Relaxed surfaces of LaSrRuRhO6 (Pm)

Miller indices refer to the conventional cell with roughly a = 5.6 Å, b = 7.9 Å, c = 5.5 Å, beta = 90.1°. A slab's termination, or an adsorbate's site, needn't be the most stable one. Unless it was free, the lattice is the bulk crystal's, which may come from another functional.

A (010) slab (4 La, 24 O, 4 Rh, 4 Ru and 4 Sr atoms, net moment 8 μB), relaxed in r2SCAN with the first 14 atoms held:
40
Lattice="5.5692 0 0 -0.0065 5.6013 0 0 0 29.8297" pbc="T T F"
O 1.66 2.584 13.419
O 1.213 5.385 13.409
Ru 2.794 4.199 13.745
Rh 0.005 1.41 13.751
O 3.957 0.186 14.084
O 4.408 3.063 14.099
O 0.466 1.227 15.73
Sr 2.847 1.618 15.73
O 2.368 4.15 15.73
La 5.542 4.465 15.73
O 3.957 0.186 17.376
O 4.408 3.063 17.361
Rh 0.005 1.41 17.71
Ru 2.794 4.199 17.716
O 0.227 1.254 7.689
O 2.454 4.182 7.816
Sr 2.732 1.628 7.95
La 0.083 4.52 8.067
O 3.866 0.286 9.529
O 4.469 3.113 9.452
Rh 5.556 1.409 9.763
Ru 2.792 4.193 9.794
O 1.716 2.485 10.022
O 1.078 5.294 10.043
O 3.111 4.256 11.747
La 2.734 1.186 11.785
O 5.06 1.488 11.765
Sr 0.008 3.954 11.824
O 1.653 2.596 18.07
O 1.234 5.39 18.063
O 5.036 1.494 19.659
O 3.231 4.325 19.663
La 2.705 1.237 19.808
Sr 0.064 4.01 19.767
O 1.555 2.67 21.328
O 1.323 5.448 21.304
Rh 5.526 1.341 21.589
Ru 2.878 4.153 21.558
O 3.96 0.113 21.88
O 4.273 2.934 21.873

A (010) slab (4 La, 24 O, 4 Rh, 4 Ru and 4 Sr atoms, net moment 8 μB), relaxed in r2SCAN with the first 14 atoms held:
40
Lattice="5.5692 0 0 -0.0065 5.6013 0 0 0 29.8268" pbc="T T F"
O 3.957 0.186 13.421
O 4.408 3.063 13.406
Rh 0.005 1.41 13.754
Ru 2.794 4.199 13.76
O 1.66 2.584 14.087
O 1.213 5.385 14.097
La 2.724 1.19 15.73
O 5.047 1.478 15.73
Sr 0.026 3.968 15.73
O 3.154 4.272 15.73
O 1.66 2.584 17.374
O 1.213 5.385 17.364
Rh 0.005 1.41 17.706
Ru 2.794 4.199 17.7
O 5.227 1.441 7.695
O 3.034 4.314 7.813
Sr 5.55 3.951 7.951
La 2.934 1.155 8.076
O 1.702 2.498 9.471
O 1.093 5.298 9.529
Rh 0.002 1.411 9.762
Ru 2.77 4.19 9.792
O 3.866 0.303 10.031
O 4.488 3.134 10.031
O 0.445 1.237 11.76
Sr 2.834 1.63 11.82
O 2.417 4.16 11.757
La 5.55 4.48 11.793
O 3.957 0.178 18.064
O 4.376 3.036 18.071
O 0.476 1.19 19.653
O 2.309 4.118 19.65
Sr 2.854 1.568 19.788
La 5.495 4.4 19.775
O 4.077 0.083 21.32
O 4.306 3.017 21.311
Rh 0.064 1.486 21.581
Ru 2.703 4.256 21.553
O 1.589 2.74 21.875
O 1.281 5.465 21.867

A (100) slab (4 La, 24 O, 4 Rh, 4 Ru and 4 Sr atoms, net moment 5.8 μB), relaxed in r2SCAN with the first 16 atoms held:
40
Lattice="5.5692 0 0 0 7.9103 0 0 0 26.3635" pbc="T T F"
La 2.717 3.955 11.548
O 0.46 0 11.586
Rh 5.568 1.979 11.768
O 5.041 3.955 11.836
Rh 5.568 5.931 11.768
Sr 2.841 0 11.976
O 1.653 2.312 12.942
O 1.653 5.599 12.942
O 4.402 1.631 13.421
O 4.402 6.279 13.421
Sr 0.02 3.955 14.326
O 2.362 0 14.508
Ru 2.787 1.985 14.557
O 3.148 3.955 14.63
Ru 2.787 5.925 14.557
La 5.536 0 14.824
O 4.407 1.794 7.907
O 4.407 6.116 7.907
O 2.345 0 8.741
Sr 5.511 3.955 8.746
Ru 2.909 1.909 8.969
Ru 2.909 6.001 8.969
La 5.537 0 9.242
O 3.187 3.955 9.221
O 1.182 2.225 10.026
O 1.182 5.686 10.026
O 3.946 1.578 10.591
O 3.946 6.332 10.591
O 1.187 2.256 15.544
O 1.187 5.654 15.544
O 3.918 1.676 16.171
O 3.918 6.234 16.171
O 0.388 0 17.15
La 2.702 3.955 17.312
Rh 0.087 2.042 17.36
Rh 0.087 5.868 17.36
O 5.157 3.955 17.565
Sr 2.755 0 17.721
O 1.738 2.178 18.373
O 1.738 5.732 18.373

A (12-1) slab (8 La, 48 O, 8 Rh, 8 Ru and 8 Sr atoms, net moment 18 μB), relaxed in r2SCAN with the first 32 atoms held:
80
Lattice="7.8942 0 0 0.0454 11.1819 0 0 0 26.4877" pbc="T T F"
O 6.89 7.662 11.423
La 7.074 5.04 11.718
Sr 3.154 4.974 11.784
O 6.928 1.622 11.868
Ru 0.978 2.089 11.863
Rh 4.928 2.102 11.858
O 2.921 2.54 11.892
Rh 1.004 7.696 11.86
Ru 4.948 7.691 11.874
La 6.733 10.414 11.936
Sr 2.834 10.357 11.992
O 3.003 7.686 12.34
O 4.63 0.442 13.036
O 5.28 6.065 13
O 0.681 9.392 12.958
O 0.644 3.683 13.077
O 5.254 8.94 13.411
O 1.31 0.964 13.49
O 0.706 6.519 13.522
O 5.124 3.181 13.579
O 2.921 4.869 14.218
La 3.104 2.248 14.513
Sr 7.079 2.181 14.579
Ru 0.978 4.898 14.669
Rh 4.928 4.903 14.656
La 2.763 7.621 14.731
O 3.003 10.011 14.664
Rh 1.004 10.491 14.653
Ru 4.948 10.478 14.658
O 6.89 10.929 14.687
Sr 6.758 7.564 14.788
O 6.928 4.893 15.136
O 5 3.211 8.042
O 1.256 6.616 8.02
O 4.957 8.611 8.026
O 0.898 0.929 8.065
O 2.941 10.408 8.649
La 3.052 7.704 8.928
Sr 7.044 7.743 8.891
Ru 1.033 10.509 9.038
La 2.829 2.037 9.147
Ru 4.985 4.69 9.107
Rh 1.006 5.023 9.114
O 6.865 5.281 9.052
Rh 4.882 10.262 9.101
Sr 6.784 1.886 9.158
O 2.974 4.44 9.217
O 6.974 10.385 9.397
O 4.654 0.971 10.127
O 1.326 8.867 10.2
O 0.698 3.21 10.26
O 4.646 6.456 10.269
O 1.357 0.601 10.688
O 5.308 3.754 10.783
O 1.198 5.944 10.848
O 4.762 9.374 10.893
O 1.253 3.258 15.636
O 4.642 6.633 15.676
O 0.765 8.754 15.676
O 4.561 0.909 15.789
O 1.323 6.089 16.211
O 4.593 3.711 16.316
O 5.219 9.373 16.315
O 1.165 0.416 16.385
O 6.818 2.128 17.126
La 7.056 10.709 17.3
Ru 4.802 1.967 17.398
Rh 1.011 2.262 17.446
Rh 4.976 7.498 17.415
Ru 0.969 7.868 17.381
La 6.787 4.78 17.547
O 6.999 7.289 17.451
O 2.906 7.919 17.506
Sr 3.043 10.468 17.542
Sr 2.869 4.865 17.713
O 2.976 2.168 17.893
O 0.775 9.454 18.411
O 5.081 0.46 18.459
O 0.743 3.916 18.506
O 4.934 5.886 18.508

A (11-1) slab (6 La, 36 O, 6 Rh, 6 Ru and 6 Sr atoms, net moment 10 μB), relaxed in r2SCAN with the first 24 atoms held:
60
Lattice="7.8942 0 0 -3.9244 8.8424 0 0 0 26.1825" pbc="T T F"
O 1.31 6.337 11.292
O -1.049 2.642 11.355
Rh 0.958 2.216 11.462
Ru 4.903 2.205 11.47
O 2.958 1.764 11.623
O 4.63 6.932 11.644
O 4.568 4.101 12.118
La -1.206 8.36 12.443
Sr 2.788 8.324 12.514
O 1.154 3.783 12.754
O -1.049 5.587 12.826
O 0.661 1.013 13.105
Rh 0.958 5.758 13.231
Ru 4.903 5.757 13.245
O 5.234 1.652 13.37
O 2.958 5.9 13.689
O 0.636 7.714 13.736
La -0.866 3.193 13.935
Sr 3.109 3.151 14.019
O -2.686 7.428 14.308
O 5.234 4.571 14.827
O 2.875 0.876 14.89
Ru 0.933 0.439 15.005
Rh 4.883 0.45 14.997
O 2.538 3.183 7.266
Rh 4.049 4.278 7.983
O -0.421 3.264 8.114
Ru 1.241 4.122 8.144
O 0.825 8.746 8.191
O 0.717 5.872 8.551
Sr 2.877 1.242 9.018
La 6.633 1.257 8.953
O 5.03 5.593 9.082
O 2.931 7.439 9.224
O 4.746 2.745 9.589
Rh -2.995 7.487 9.612
Ru 0.979 7.523 9.594
O 1.513 3.471 9.947
O 0.714 0.665 10.08
O -0.965 7.653 10.104
Sr -0.923 4.93 10.396
La 3.102 5.11 10.619
O 5.23 0.325 10.796
O 6.874 0.006 15.21
O 0.595 5.175 15.172
O 0.597 2.305 15.595
La 2.597 6.578 16.102
O 5.049 2.069 16.283
Sr -1.153 6.61 16.331
O 2.823 3.832 16.38
Rh 4.85 4.128 16.681
O 0.71 8.31 16.743
O -2.709 8.776 16.834
Ru 0.861 3.998 16.883
O -1.068 3.978 17.161
O 4.538 5.943 17.24
La 2.979 1.452 17.253
Sr 7.04 1.384 17.434
O 1.111 5.579 17.738
O 1.149 2.688 18.217

A (001) slab (4 La, 24 O, 4 Rh, 4 Ru and 4 Sr atoms, net moment 8.3 μB), relaxed in r2SCAN with the first 16 atoms held:
40
Lattice="5.6013 0 0 0 7.9103 0 0 0 26.324" pbc="T T F"
O 4.141 0 11.351
La 1.18 3.955 11.703
Sr 1.608 0 11.827
Ru 4.19 1.985 11.776
Ru 4.19 5.925 11.776
O 4.262 3.955 12.137
O 0.175 1.646 12.935
O 0.175 6.264 12.935
O 3.052 1.631 13.389
O 3.052 6.279 13.389
O 1.466 3.955 14.027
La 4.453 0 14.525
Rh 1.397 1.979 14.554
Sr 3.955 3.955 14.578
Rh 1.397 5.931 14.554
O 1.214 0 15.014
O 3.278 1.782 8.028
O 3.278 6.129 8.028
O 1.462 3.955 8.683
Sr 4.243 3.955 8.664
La 4.382 0 8.937
Rh 1.649 1.998 9.067
Rh 1.649 5.912 9.067
O 1.274 0 9.174
O 5.383 2.277 10.215
O 5.383 5.633 10.215
O 2.525 2.24 10.822
O 2.525 5.67 10.822
O 5.416 2.451 15.735
O 5.416 5.459 15.735
O 2.594 2.135 16.272
O 2.594 5.775 16.272
O 4.439 0 16.901
La 1.273 3.955 17.232
Ru 4.329 2.047 17.328
Ru 4.329 5.863 17.328
Sr 1.411 0 17.391
O 3.883 3.955 17.743
O 0.238 2.021 18.391
O 0.238 5.89 18.391

A (101) slab (6 La, 36 O, 6 Rh, 6 Ru and 6 Sr atoms, net moment 9.7 μB), relaxed in r2SCAN with the first 20 atoms held:
60
Lattice="7.9103 0 0 0 7.9033 0 0 0 26.0495" pbc="T T F"
Sr 3.955 1.135 11.815
La 3.955 5.007 11.767
O 1.646 6.588 11.933
O 6.264 6.588 11.933
O 2.312 3.269 11.997
O 5.599 3.269 11.997
La 0 0.745 12.129
Sr 0 4.791 12.157
O 0 2.658 13.604
O 3.955 6.442 13.617
O 2.321 0.968 13.656
O 5.589 0.968 13.656
Ru 1.985 2.924 13.94
Ru 5.925 2.924 13.94
Rh 1.979 6.863 13.942
Rh 5.931 6.863 13.942
O 0 7.317 14.141
O 3.955 3.127 14.246
O 1.631 4.868 14.282
O 6.279 4.868 14.282
O 1.737 2.886 7.901
O 6.174 2.886 7.901
O 2.141 7.131 7.949
O 5.769 7.131 7.949
Sr 3.955 4.531 7.993
La 3.955 0.672 8.203
Sr 0 0.902 8.263
La 0 4.598 8.289
O 3.955 2.522 9.594
O 0 6.514 9.609
O 2.397 4.93 9.714
O 5.513 4.93 9.714
Rh 1.981 2.938 9.962
Rh 5.929 2.938 9.962
Ru 1.963 6.882 9.953
Ru 5.948 6.882 9.953
O 1.561 0.94 10.23
O 6.349 0.94 10.23
O 0 3.383 10.195
O 3.955 7.238 10.184
La 3.955 1.115 15.835
O 1.726 2.553 15.773
O 6.185 2.553 15.773
Sr 3.955 5.006 15.94
O 2.387 7.196 15.907
O 5.523 7.196 15.907
Sr 0 0.884 16.191
La 0 4.698 16.201
O 3.955 2.828 17.477
O 2.029 4.938 17.59
O 5.882 4.938 17.59
O 0 6.739 17.551
O 0 2.957 17.816
Ru 2.045 6.906 17.805
Ru 5.866 6.906 17.805
Rh 2.016 2.869 17.947
Rh 5.894 2.869 17.947
O 3.955 6.851 18.129
O 1.938 0.843 18.174
O 5.973 0.843 18.174

A (110) slab (6 La, 36 O, 6 Rh, 6 Ru and 6 Sr atoms, net moment 12 μB), relaxed in r2SCAN with the first 22 atoms held:
60
Lattice="5.5692 0 0 -0.0065 9.6927 0 0 0 29.3396" pbc="T T F"
Rh -0.001 2.436 12.391
Ru 2.787 7.284 12.377
O 1.207 8.243 13.15
La 2.717 0.697 13.354
O 1.653 2.844 13.542
O 4.402 3.676 13.54
O 2.362 5.635 13.484
O 5.041 0.863 13.589
La 5.536 5.817 13.741
O 3.944 7.925 13.869
Ru 2.787 4.043 14.672
Rh 5.561 8.904 14.675
O 1.653 0.161 15.442
Sr 0.02 2.302 15.621
O 0.453 7.183 15.67
O 1.207 4.454 15.833
O 3.944 5.238 15.772
O 3.148 2.478 15.869
Sr 2.834 7.409 15.989
O 4.395 9.575 16.226
Ru 2.787 0.828 16.948
Rh 5.561 5.673 16.963
Rh 5.493 9.085 8.361
O 4.116 0.609 8.618
O 1.062 4.971 8.656
La 2.606 6.639 8.729
O 5.066 7.234 8.743
O 2.13 2.264 9.013
O 1.76 9.072 9.032
La 5.448 2.909 9.146
O 3.946 4.825 9.299
Ru 2.727 0.794 9.971
Rh 5.502 5.777 10.097
O 1.681 6.636 10.876
O 4.004 1.971 11.079
O 0.385 4.044 11.16
Sr -0.002 8.802 11.222
O 1.248 1.189 11.335
Sr 2.791 4.102 11.375
O 3.179 8.957 11.369
O 4.387 6.437 11.675
O 1.23 1.852 17.75
La 2.7 3.933 17.818
O 4.426 6.874 18.104
O 2.395 8.875 18.057
O 1.625 6.069 18.162
O 4.983 4.219 18.279
La 5.546 9.108 18.425
O 3.888 1.474 18.493
Rh 5.502 2.462 19.3
Ru 2.811 7.315 19.289
O 0.367 0.8 20.236
Sr 0.012 5.885 20.174
O 4.074 8.289 20.248
O 1.346 7.908 20.254
O 1.192 3.483 20.477
Sr 2.753 0.586 20.57
O 3.087 5.856 20.654
Ru 2.86 4.019 20.805
O 4.287 2.941 20.86

A (10-1) slab (6 La, 36 O, 6 Rh, 6 Ru and 6 Sr atoms, net moment 9.6 μB), relaxed in r2SCAN with the first 20 atoms held:
60
Lattice="7.9103 0 0 0 7.8942 0 0 0 26.1747" pbc="T T F"
La 0 4.79 11.772
Sr 0 0.815 11.865
O 2.321 3.264 12.003
O 5.589 3.264 12.003
O 1.631 6.584 11.955
O 6.279 6.584 11.955
La 3.955 1.206 12.08
Sr 3.955 5.106 12.16
O 3.955 7.259 13.525
O 1.646 1.049 13.662
O 6.264 1.049 13.662
O 0 3.326 13.693
Rh 1.979 6.936 13.948
Rh 5.931 6.936 13.948
Ru 1.985 2.991 13.96
Ru 5.925 2.991 13.96
O 3.955 2.686 14.165
O 2.312 4.936 14.294
O 5.599 4.936 14.294
O 0 6.74 14.403
O 1.749 2.821 7.91
O 6.161 2.821 7.91
Sr 0 5.11 8.006
O 2.224 6.96 7.965
O 5.687 6.96 7.965
Sr 3.955 1.153 8.244
La 0 1.309 8.27
La 3.955 5.232 8.256
O 3.955 3.364 9.553
O 0 7.338 9.659
O 1.547 4.961 9.755
O 6.363 4.961 9.755
Rh 2.004 2.995 9.962
Rh 5.906 2.995 9.962
Ru 1.989 6.914 9.975
Ru 5.922 6.914 9.975
O 2.411 0.981 10.196
O 5.5 0.981 10.196
O 3.955 6.48 10.163
O 0 2.619 10.275
La 0 0.873 15.747
O 1.608 2.68 15.809
O 6.302 2.68 15.809
O 2.372 7.316 15.897
O 5.538 7.316 15.897
Sr 0 4.846 15.985
Sr 3.955 1.235 16.239
La 3.955 5.1 16.188
O 0 7.11 17.503
O 3.955 3.217 17.574
O 1.9 5.122 17.57
O 6.011 5.122 17.57
Ru 1.988 7.086 17.785
Ru 5.922 7.086 17.785
Rh 1.876 3.06 17.953
Rh 6.034 3.06 17.953
O 3.955 6.857 18.05
O 2.031 1.026 18.162
O 5.879 1.026 18.162
O 0 3.081 18.4

A (121) slab (8 La, 48 O, 8 Rh, 8 Ru and 8 Sr atoms, net moment 16 μB), relaxed in r2SCAN with the first 32 atoms held:
80
Lattice="7.9033 0 0 -0.0453 11.1754 0 0 0 26.4589" pbc="T T F"
O 6.89 3.453 11.425
La 6.825 0.843 11.728
Sr 2.794 0.809 11.761
Rh 0.996 3.493 11.869
Ru 4.934 3.491 11.863
O 6.919 8.597 11.866
Ru 0.96 9.089 11.874
Rh 4.925 9.083 11.872
O 2.915 9.528 11.911
Sr 3.067 6.156 12.003
La 7.113 6.175 11.984
O 2.99 3.5 12.356
O 5.2 5.134 13.028
O 1.27 7.479 13.008
O 5.345 10.712 13.037
O 0.66 1.844 13.051
O 0.541 4.754 13.408
O 5.244 2.36 13.476
O 4.589 7.905 13.523
O 0.757 10.267 13.482
O 2.961 0.665 14.219
La 2.851 9.23 14.521
Sr 6.723 9.197 14.555
Ru 1.005 0.703 14.657
Rh 4.97 0.705 14.663
O 2.99 5.809 14.66
Rh 0.996 6.295 14.665
Ru 4.934 6.301 14.668
O 6.89 6.74 14.704
La 3.184 3.387 14.777
Sr 7.042 3.368 14.797
O 6.965 0.711 15.15
O 4.814 2.428 8.03
O 1.013 4.567 8.048
O 4.923 8.086 8.111
O 1.08 9.965 8.097
O 2.917 6.342 8.776
O 3.097 0.439 8.878
La 2.918 3.527 8.943
Sr 6.896 3.539 8.938
Rh 1.1 0.495 9.087
Ru 4.964 0.885 9.126
O 6.914 0.973 9.134
Ru 1.043 6.141 9.148
Sr 6.988 8.987 9.119
La 3.037 9.099 9.055
Rh 4.876 6.459 9.168
O 6.988 6.266 9.351
O 1.367 2.335 10.19
O 4.616 4.601 10.239
O 5.114 10.266 10.186
O 1.232 7.941 10.294
O 4.719 1.837 10.779
O 1.199 5.233 10.831
O 0.609 10.681 10.846
O 4.881 7.281 10.941
O 5.196 4.658 15.631
O 1.257 2.384 15.717
O 1.249 8.045 15.665
O 4.684 10.146 15.693
O 4.587 1.88 16.313
O 0.727 5.105 16.349
O 4.689 7.44 16.263
O 1.235 10.795 16.315
O 6.843 9.088 17.16
O 6.937 3.151 17.419
Ru 1.013 3.333 17.391
Rh 4.931 3.684 17.426
La 6.837 6.43 17.375
Rh 1.007 8.951 17.395
Ru 4.86 9.241 17.39
La 6.969 0.68 17.496
O 2.89 3.797 17.557
Sr 2.879 6.322 17.578
Sr 3.046 0.65 17.723
O 3.006 9.081 17.808
O 5.131 5.373 18.422
O 1.026 1.809 18.49
O 0.785 7.343 18.465
O 5.125 10.815 18.475

A (111) slab (6 La, 36 O, 6 Rh, 6 Ru and 6 Sr atoms, net moment 14 μB), relaxed in r2SCAN with the first 27 atoms held:
60
Lattice="7.9033 0 0 3.929 8.8404 0 0 0 26.6663" pbc="T T F"
Sr 3.113 3.905 11.248
La 7.158 3.918 11.223
O 8.705 8.274 11.352
O 6.935 1.159 11.553
O 9.218 5.478 11.783
Rh 1.041 1.337 11.962
Ru 4.98 1.333 11.957
O 4.635 6.045 12.137
O 3.036 1.497 12.422
O 5.245 3.259 12.543
Sr 6.768 7.597 12.708
La 10.799 7.618 12.665
O 8.49 3.019 13.023
O 0.706 0.146 13.605
O 6.935 5.313 13.626
Ru 4.98 4.886 13.73
Rh 8.944 4.879 13.729
O 5.289 0.77 13.845
O 3.036 4.416 13.878
O 9.364 6.792 14.321
Sr 7.087 2.143 14.78
La 3.229 2.155 14.755
O 4.776 6.511 14.884
O 6.935 8.237 15.085
O 5.289 3.716 15.315
Ru 4.98 8.411 15.489
Rh 8.944 8.415 15.494
O 0.994 1.296 8.059
O 3 2.964 8.423
Ru 8.993 3.096 8.647
O 4.775 5.24 8.725
O 8.644 7.855 8.673
Rh 4.961 3.4 8.839
O 6.962 3.089 8.943
O 9.074 5.02 9.047
La 2.913 0.44 9.204
Sr 6.847 0.442 9.171
Rh 4.95 6.557 10.016
O 4.699 1.827 10.073
Ru 8.896 6.631 10.081
O 10.852 7.02 10.154
O 6.952 6.277 10.381
O 1.272 2.643 10.473
O 5.308 8.535 10.763
O 8.722 4.381 15.766
O 10.912 8.672 15.895
O 1.34 1.519 15.994
La 6.872 5.857 16.27
Sr 2.905 5.854 16.397
O 4.625 1.246 16.661
O 8.707 7.349 17.236
O 7.004 2.754 17.317
Ru 9 2.975 17.288
Rh 4.937 3.283 17.265
O 5.049 7.854 17.314
O 2.925 3.472 17.466
O 5.21 5.146 17.687
La 7.055 0.559 18.027
Sr 2.967 0.331 18.05
O 1.018 1.61 18.758

A (120) slab (8 La, 48 O, 8 Rh, 8 Ru and 8 Sr atoms, net moment 15.7 μB), relaxed in r2SCAN with the first 28 atoms held:
80
Lattice="5.5692 0 0 -0.0129 13.7139 0 0 0 28.244" pbc="T T F"
O 3.148 5.784 11.743
La 5.53 12.799 11.855
O 1.653 3.457 12.113
O 4.395 10.713 12.379
O 1.647 9.929 12.658
O 4.402 3.456 12.945
O 0.46 1.015 13.218
La 2.711 7.842 13.197
Ru 2.787 4.588 13.311
Ru 2.781 11.436 13.323
Sr 2.841 1.335 13.444
O 5.034 8.077 13.363
O 1.207 5.751 13.72
O 3.937 12.93 13.962
O 1.2 12.211 14.282
O 3.944 5.69 14.504
Sr 0.013 10.111 14.799
Rh 5.568 0.023 14.94
O 2.362 3.403 14.904
Rh 5.561 6.881 14.937
O 3.141 10.359 14.974
La 5.536 3.661 15.086
O 1.647 8.033 15.343
O 4.402 1.574 15.609
O 1.653 0.79 15.889
O 4.395 8.031 16.176
O 0.453 5.591 16.449
La 2.704 12.417 16.427
O 1.055 3.09 7.953
O 4.505 10.032 7.965
Sr 0.054 0.957 8.377
O 3.18 1.204 8.64
Rh 5.538 4.496 8.589
O 2.348 8.014 8.598
Rh 0.091 11.372 8.629
La 5.528 8.097 8.711
O 1.594 12.654 8.999
O 4.334 6.11 9.194
O 1.621 5.454 9.487
O 4.386 12.679 9.669
La 2.568 3.233 9.838
Ru 2.807 0.012 10.042
Ru 2.752 6.88 10.018
O 0.623 10.029 10.01
Sr 2.97 10.453 9.98
O 4.885 3.46 10.159
O 1.159 1.153 10.509
O 3.981 8.333 10.753
O 1.194 7.612 11.092
O 3.953 1.07 11.313
Sr 5.555 5.523 11.594
Rh 5.537 2.307 11.712
Rh 0.017 9.155 11.725
O 2.36 12.48 11.678
Ru 2.801 2.289 16.535
Sr 2.835 5.846 16.622
Ru 2.78 9.152 16.564
O 5.015 12.692 16.696
O 1.222 10.404 16.943
O 3.99 3.778 17.237
O 1.248 3.064 17.429
O 3.915 10.178 17.839
Sr 0.061 1.013 18.061
La 0.024 8.148 18.15
O 3.132 1.235 18.21
Rh 0.058 4.545 18.246
O 2.372 7.901 18.192
Rh 5.554 11.334 18.271
O 1.558 12.641 18.664
O 4.473 6.12 18.845
O 1.803 5.22 19.179
La 3.034 3.197 19.602
O 0.362 9.883 19.637
O 5.258 3.184 19.69
Ru 2.872 6.758 19.747
O 4.273 12.183 19.682
Ru 2.907 13.384 19.801
Sr 2.741 10.09 19.968
O 2.772 1.028 20.892
O 2.872 7.645 21.201

A (010) slab (8 La, 48 O, 8 Rh, 8 Ru and 8 Sr atoms, net moment 12 μB), relaxed in r2SCAN:
80
Lattice="5.5692 0 0 -0.0129 11.2026 0 0 0 31.4607" pbc="T T F"
O 5.245 1.729 7.714
O 3.026 3.993 7.857
Sr 5.546 4.103 8.018
La 3.008 1.492 8.15
O 1.358 11.104 9.198
O 1.482 8.35 9.313
O 1.611 2.69 9.642
O 1.242 5.441 9.569
Rh 0.046 1.378 9.714
Ru 2.797 4.332 9.728
Rh 0.032 7.19 9.747
Ru 2.592 9.717 9.777
O 3.931 0.189 9.964
O 4.114 5.682 9.972
O 4.351 3.011 10.07
O 4.194 8.599 10.227
O 0.483 1.12 11.708
Sr 2.826 7.086 11.729
La 5.446 10.017 11.688
Sr 2.86 1.639 11.765
O 2.429 4.271 11.769
La 0.014 4.408 11.76
O 0.388 6.76 11.838
O 2.239 9.603 11.777
O 3.987 0.133 13.315
O 4.422 3.02 13.337
O 4.37 8.621 13.419
O 3.954 5.754 13.507
Rh 0.016 1.37 13.702
Ru 2.782 9.75 13.724
Ru 2.809 4.204 13.767
Rh 0.012 6.982 13.786
O 1.672 2.599 13.968
O 1.248 10.957 14.052
O 1.237 5.398 14.186
O 1.64 8.15 14.156
La 2.737 1.17 15.676
O 5.058 1.461 15.666
Sr 0.035 3.948 15.748
O 3.177 4.245 15.748
Sr 0.028 9.55 15.713
O 3.17 9.846 15.713
La 2.731 6.772 15.784
O 5.051 7.063 15.795
O 1.646 2.549 17.305
O 1.231 10.999 17.274
O 1.254 5.356 17.408
O 1.666 8.2 17.493
Rh 0.019 1.381 17.675
Ru 2.788 4.148 17.736
Ru 2.802 9.805 17.693
Rh 0.01 6.971 17.759
O 3.961 0.153 17.953
O 4.376 3.02 18.042
O 3.98 5.734 18.146
O 4.415 8.621 18.123
O 0.395 1.159 19.623
Sr 2.833 1.485 19.731
O 2.245 4.002 19.684
Sr 2.854 7.241 19.696
O 2.423 9.872 19.692
La 0.007 10.009 19.701
La 5.452 4.416 19.773
O 0.476 6.721 19.752
O 4.2 2.998 21.234
O 4.344 8.612 21.391
O 4.121 0.08 21.488
O 3.925 5.79 21.497
Rh 0.038 1.589 21.713
Ru 2.598 4.115 21.684
Rh 0.04 6.98 21.747
Ru 2.79 9.933 21.732
O 1.605 8.291 21.818
O 1.235 11.042 21.892
O 1.488 2.749 22.148
O 1.364 5.503 22.262
La 3.002 7.093 23.31
Sr 5.539 9.704 23.443
O 3.02 9.594 23.604
O 5.238 7.331 23.746
